Relaxed structures from a DFT study of Ru(C6H6) adsorbed on Al-terminated RuAl(100)

They can include metastable forms and reference structures, such as a clean host or a free molecule. Learned potentials proposed many of the starting structures, and made any amorphous part.

A slab (Al48C6H6Ru37), relaxed in rev-vdW-DF2 with the first 48 atoms held:
97
Lattice="10.7907 0 0 -4.1503 9.9606 0 0 0 27.5" pbc="T T F"
Al 0 0 6
Al 4.15 0.83 6
Al 8.3 1.66 6
Al 1.66 2.49 6
Al 5.81 3.32 6
Al -0.83 4.15 6
Al 3.32 4.98 6
Al 7.471 5.81 6
Al 0.83 6.64 6
Al 4.98 7.471 6
Al -1.66 8.3 6
Al 2.49 9.131 6
Ru 2.075 0.415 7.496
Ru 6.225 1.245 7.496
Ru -0.415 2.075 7.496
Ru 3.735 2.905 7.496
Ru 7.886 3.735 7.496
Ru 1.245 4.565 7.496
Ru 5.395 5.395 7.496
Ru -1.245 6.225 7.496
Ru 2.905 7.056 7.496
Ru 7.055 7.886 7.496
Ru 0.415 8.716 7.496
Ru 4.565 9.546 7.496
Al 0 0 8.993
Al 4.15 0.83 8.993
Al 8.3 1.66 8.993
Al 1.66 2.49 8.993
Al 5.81 3.32 8.993
Al -0.83 4.15 8.993
Al 3.32 4.98 8.993
Al 7.471 5.81 8.993
Al 0.83 6.64 8.993
Al 4.98 7.471 8.993
Al -1.66 8.3 8.993
Al 2.49 9.131 8.993
Ru 2.075 0.415 10.489
Ru 6.225 1.245 10.489
Ru -0.415 2.075 10.489
Ru 3.735 2.905 10.489
Ru 7.886 3.735 10.489
Ru 1.245 4.565 10.489
Ru 5.395 5.395 10.489
Ru -1.245 6.225 10.489
Ru 2.905 7.056 10.489
Ru 7.055 7.886 10.489
Ru 0.415 8.716 10.489
Ru 4.565 9.546 10.489
Al 0.018 0 11.973
Al 4.131 0.821 11.982
Al 8.294 1.676 11.973
Al 1.666 2.485 11.972
Al 5.811 3.341 11.982
Al -0.837 4.153 11.972
Al 3.328 4.977 11.972
Al 7.47 5.79 11.982
Al 0.824 6.646 11.972
Al 4.987 7.454 11.973
Al -1.641 8.309 11.982
Al 2.472 9.131 11.973
Ru 4.565 9.546 13.4
Ru 6.22 1.248 13.496
Ru -0.418 2.07 13.491
Ru 3.729 2.91 13.532
Ru 1.245 4.565 13.528
Ru -1.239 6.221 13.532
Ru 2.908 7.06 13.491
Ru 7.061 7.882 13.496
Ru 2.044 0.407 13.574
Ru 7.89 3.703 13.574
Ru 5.391 5.427 13.573
Ru 0.446 8.724 13.574
Al 4.153 0.836 14.798
Al 1.638 2.485 14.798
Al 5.806 3.315 14.798
Al -0.826 4.128 14.798
Al 3.316 5.003 14.798
Al 7.475 5.816 14.798
Al 0.852 6.646 14.798
Al -1.663 8.294 14.798
Al 8.316 1.57 14.899
Al 4.965 7.561 14.898
Al 2.58 9.151 14.899
Al 6.55 9.94 14.899
Ru 4.565 9.545 16.46
C 7.78 0.652 18.224
C 9.181 0.925 18.222
H 7.064 1.476 18.216
H 9.534 1.957 18.213
H 3.747 7.17 18.209
H 6.217 7.652 18.212
C 4.1 8.202 18.22
C 5.502 8.475 18.222
H 0.395 0.065 18.276
H 2.096 9.062 18.275
C 3.166 9.271 18.254
C 5.964 9.817 18.255

A slab (Al48C6H6Ru37), relaxed in rev-vdW-DF2 with the first 48 atoms held:
97
Lattice="10.7907 0 0 -4.1503 9.9606 0 0 0 27.5" pbc="T T F"
Al 0 0 6
Al 4.15 0.83 6
Al 8.3 1.66 6
Al 1.66 2.49 6
Al 5.81 3.32 6
Al -0.83 4.15 6
Al 3.32 4.98 6
Al 7.471 5.81 6
Al 0.83 6.64 6
Al 4.98 7.471 6
Al -1.66 8.3 6
Al 2.49 9.131 6
Ru 2.075 0.415 7.496
Ru 6.225 1.245 7.496
Ru -0.415 2.075 7.496
Ru 3.735 2.905 7.496
Ru 7.886 3.735 7.496
Ru 1.245 4.565 7.496
Ru 5.395 5.395 7.496
Ru -1.245 6.225 7.496
Ru 2.905 7.056 7.496
Ru 7.055 7.886 7.496
Ru 0.415 8.716 7.496
Ru 4.565 9.546 7.496
Al 0 0 8.993
Al 4.15 0.83 8.993
Al 8.3 1.66 8.993
Al 1.66 2.49 8.993
Al 5.81 3.32 8.993
Al -0.83 4.15 8.993
Al 3.32 4.98 8.993
Al 7.471 5.81 8.993
Al 0.83 6.64 8.993
Al 4.98 7.471 8.993
Al -1.66 8.3 8.993
Al 2.49 9.131 8.993
Ru 2.075 0.415 10.489
Ru 6.225 1.245 10.489
Ru -0.415 2.075 10.489
Ru 3.735 2.905 10.489
Ru 7.886 3.735 10.489
Ru 1.245 4.565 10.489
Ru 5.395 5.395 10.489
Ru -1.245 6.225 10.489
Ru 2.905 7.056 10.489
Ru 7.055 7.886 10.489
Ru 0.415 8.716 10.489
Ru 4.565 9.546 10.489
Al 0.018 0 11.973
Al 4.131 0.822 11.982
Al 8.294 1.676 11.973
Al 1.666 2.485 11.972
Al 5.811 3.341 11.982
Al -0.837 4.153 11.972
Al 3.328 4.977 11.972
Al 7.47 5.79 11.982
Al 0.824 6.646 11.972
Al 4.987 7.454 11.973
Al -1.641 8.309 11.982
Al 2.473 9.131 11.973
Ru 4.565 9.546 13.4
Ru 6.22 1.248 13.496
Ru -0.418 2.07 13.491
Ru 3.729 2.91 13.532
Ru 1.245 4.565 13.528
Ru -1.239 6.221 13.532
Ru 2.908 7.06 13.491
Ru 7.061 7.882 13.496
Ru 2.044 0.407 13.574
Ru 7.89 3.703 13.574
Ru 5.391 5.427 13.573
Ru 0.446 8.724 13.574
Al 4.154 0.836 14.799
Al 1.638 2.485 14.798
Al 5.806 3.315 14.798
Al -0.826 4.128 14.798
Al 3.316 5.003 14.798
Al 7.475 5.816 14.798
Al 0.852 6.646 14.798
Al -1.663 8.295 14.799
Al 8.317 1.57 14.898
Al 4.964 7.561 14.898
Al 2.581 9.15 14.899
Al 6.55 9.941 14.899
Ru 4.566 9.545 16.461
C 7.715 0.592 18.219
C 9.097 0.953 18.227
H 6.95 1.369 18.206
H 9.385 2.006 18.222
H 3.897 7.123 18.22
H 6.332 7.76 18.204
C 4.185 8.176 18.226
C 5.566 8.537 18.218
H 0.36 0.221 18.275
H 2.131 8.908 18.274
C 3.187 9.184 18.254
C 5.945 9.906 18.254

A slab (Al48C6H6Ru37), relaxed in rev-vdW-DF2 with the first 48 atoms held:
97
Lattice="10.7907 0 0 -4.1503 9.9606 0 0 0 27.5" pbc="T T F"
Al 0 0 6
Al 4.15 0.83 6
Al 8.3 1.66 6
Al 1.66 2.49 6
Al 5.81 3.32 6
Al -0.83 4.15 6
Al 3.32 4.98 6
Al 7.471 5.81 6
Al 0.83 6.64 6
Al 4.98 7.471 6
Al -1.66 8.3 6
Al 2.49 9.131 6
Ru 2.075 0.415 7.496
Ru 6.225 1.245 7.496
Ru -0.415 2.075 7.496
Ru 3.735 2.905 7.496
Ru 7.886 3.735 7.496
Ru 1.245 4.565 7.496
Ru 5.395 5.395 7.496
Ru -1.245 6.225 7.496
Ru 2.905 7.056 7.496
Ru 7.055 7.886 7.496
Ru 0.415 8.716 7.496
Ru 4.565 9.546 7.496
Al 0 0 8.993
Al 4.15 0.83 8.993
Al 8.3 1.66 8.993
Al 1.66 2.49 8.993
Al 5.81 3.32 8.993
Al -0.83 4.15 8.993
Al 3.32 4.98 8.993
Al 7.471 5.81 8.993
Al 0.83 6.64 8.993
Al 4.98 7.471 8.993
Al -1.66 8.3 8.993
Al 2.49 9.131 8.993
Ru 2.075 0.415 10.489
Ru 6.225 1.245 10.489
Ru -0.415 2.075 10.489
Ru 3.735 2.905 10.489
Ru 7.886 3.735 10.489
Ru 1.245 4.565 10.489
Ru 5.395 5.395 10.489
Ru -1.245 6.225 10.489
Ru 2.905 7.056 10.489
Ru 7.055 7.886 10.489
Ru 0.415 8.716 10.489
Ru 4.565 9.546 10.489
Al 10.773 0 11.973
Al 4.168 0.83 11.973
Al 8.282 1.651 11.982
Al 1.653 2.506 11.973
Al 5.816 3.315 11.972
Al -0.829 4.171 11.982
Al 3.313 4.983 11.972
Al 7.478 5.807 11.972
Al 0.829 6.62 11.982
Al 4.974 7.476 11.972
Al -1.653 8.284 11.973
Al 2.509 9.139 11.982
Ru 2.075 0.415 13.4
Ru -0.42 2.078 13.496
Ru 3.733 2.9 13.491
Ru 7.879 3.739 13.533
Ru 5.395 5.395 13.527
Ru 2.912 7.051 13.533
Ru 7.058 7.89 13.491
Ru 0.42 8.712 13.496
Ru 6.194 1.237 13.574
Ru 1.25 4.533 13.573
Ru -1.25 6.258 13.573
Ru 4.597 9.554 13.574
Al 8.304 1.666 14.799
Al 5.788 3.315 14.798
Al -0.834 4.145 14.798
Al 3.324 4.958 14.798
Al 7.466 5.833 14.798
Al 0.834 6.646 14.798
Al 5.003 7.476 14.798
Al 2.487 9.125 14.799
Al 0.091 0.02 14.899
Al 4.06 0.81 14.899
Al 1.677 2.4 14.899
Al -1.677 8.391 14.899
Ru 2.075 0.415 16.461
C 1.036 1.383 18.217
C 2.401 1.801 18.23
H 0.239 2.128 18.202
H 2.645 2.865 18.229
H -2.643 7.929 18.232
H -0.236 8.666 18.201
C -2.399 8.993 18.232
C -1.033 9.411 18.217
C 3.439 0.835 18.252
H 4.483 1.153 18.271
H 6.311 9.641 18.275
C -3.436 9.959 18.255
